Relaxed structures: Ge/Si0.8125Ge0.1875 on Ge(001)

Each layer is strained to the substrate's lattice, and an alloy is one quasirandom cell.

A superlattice of the two layers (Ge57Si39), relaxed in r2SCAN:
96
Lattice="7.9903 0 0 0 7.9903 0 0 0 32.9346" pbc="T T T"
Ge 0.011 3.998 0.698
Ge 3.984 3.998 0.691
Ge 0 7.987 0.698
Ge 3.995 7.987 0.691
Ge 5.991 0 2.113
Ge 1.999 4 2.124
Ge 5.991 3.994 2.105
Ge 1.999 7.985 2.116
Ge 1.998 1.996 3.526
Ge 5.992 1.999 3.524
Ge 1.998 5.994 3.535
Ge 5.992 5.991 3.524
Ge -0.001 1.997 4.94
Ge 3.995 1.997 4.941
Ge 3.997 5.993 4.944
Ge 7.988 5.993 4.942
Ge 3.996 0 6.357
Ge 7.989 0 6.356
Ge -0.001 3.995 6.356
Ge 3.996 3.995 6.357
Ge 1.997 0 7.77
Ge 5.993 0 7.771
Ge 1.997 3.995 7.77
Ge 5.993 3.995 7.771
Ge 1.997 1.998 9.185
Ge 5.993 1.997 9.185
Ge 1.997 5.992 9.185
Ge 5.993 5.993 9.185
Ge 0 1.998 10.6
Ge 3.995 1.998 10.6
Ge 0 5.993 10.601
Ge 3.995 5.993 10.6
Ge 0.001 0.001 12.015
Ge 3.994 0.001 12.015
Ge 3.997 3.995 12.015
Ge 7.988 3.995 12.015
Ge 1.998 0.002 13.432
Ge 5.993 0.001 13.427
Ge 1.998 3.994 13.424
Ge 5.993 3.995 13.435
Ge 1.999 2.003 14.847
Ge 5.992 1.992 14.848
Ge 1.999 5.988 14.837
Ge 5.992 5.999 14.846
Ge 0 1.998 16.268
Ge 3.995 1.998 16.268
Ge 0.006 5.993 16.261
Ge 3.99 5.993 16.261
Si 4.015 4 17.619
Si 7.97 4 17.621
Si 0.03 7.987 17.622
Si 3.966 7.987 17.62
Si 5.99 4.02 18.939
Ge 5.991 7.966 18.939
Ge 2 3.996 18.965
Si 2.001 7.989 18.965
Si 1.999 1.973 20.31
Ge 5.992 2.024 20.311
Si 1.999 6.017 20.308
Si 5.992 5.968 20.298
Si 0.026 1.997 21.64
Si 4 5.992 21.62
Si 7.986 5.992 21.61
Si 3.969 1.997 21.65
Si 0.005 4.003 22.934
Si 7.987 7.982 22.934
Si 3.991 4.003 22.951
Si 3.999 7.982 22.951
Si 1.989 4.025 24.247
Si 1.989 7.961 24.247
Si 6.002 0 24.263
Si 6.002 3.995 24.263
Ge 1.97 2.002 25.58
Si 6.019 1.994 25.58
Si 1.971 5.989 25.577
Si 6.019 5.997 25.577
Ge 4.023 1.998 26.949
Si 7.964 1.998 26.944
Si 0.002 5.993 26.916
Ge 3.992 5.993 26.918
Si 7.964 4.004 28.244
Si 0.023 7.983 28.244
Si 4.02 4.005 28.288
Si 3.971 7.982 28.288
Ge 1.989 3.996 29.607
Si 6 4.027 29.595
Si 1.989 7.989 29.607
Ge 6.001 7.958 29.594
Si 1.991 1.973 30.952
Ge 5.998 2.024 30.953
Si 1.991 6.017 30.951
Si 5.999 5.968 30.962
Si 0.026 1.997 32.286
Si 3.969 1.997 32.275
Si 0.003 5.992 32.267
Si 3.992 5.992 32.256
